Relaxed crystal structures

AuCrSe2 (R3m), relaxed in r2SCAN:
{"group": "R3m", "cell": {"a": 3.74, "c": 20.777}, "sites": [["Au", "3a", 0, 0, 0], ["Cr", "3a", 0, 0, 0.1537], ["Se", "3a", 0, 0, 0.4191], ["Se", "3a", 0, 0, 0.883]]}

AuCrTe2 (R3m), relaxed in r2SCAN:
{"group": "R3m", "cell": {"a": 4.171, "c": 20.819}, "sites": [["Au", "3a", 0, 0, 0], ["Cr", "3a", 0, 0, 0.143], ["Te", "3a", 0, 0, 0.4036], ["Te", "3a", 0, 0, 0.8743]]}

CuScSe2 (R3m), relaxed in r2SCAN:
{"group": "R3m", "cell": {"a": 3.886, "c": 19.571}, "sites": [["Cu", "3a", 0, 0, 0], ["Sc", "3a", 0, 0, 0.1403], ["Se", "3a", 0, 0, 0.3861], ["Se", "3a", 0, 0, 0.8792]]}

CuScTe2 (R3m), relaxed in r2SCAN:
{"group": "R3m", "cell": {"a": 4.199, "c": 20.759}, "sites": [["Cu", "3a", 0, 0, 0], ["Sc", "3a", 0, 0, 0.1348], ["Te", "3a", 0, 0, 0.3791], ["Te", "3a", 0, 0, 0.8766]]}

AuCrSe2 (R-3m), relaxed in r2SCAN:
{"group": "R-3m", "cell": {"a": 3.727, "c": 22.434}, "sites": [["Au", "3a", 0, 0, 0], ["Cr", "3b", 0, 0, 0.5], ["Se", "6c", 0, 0, 0.1076]]}
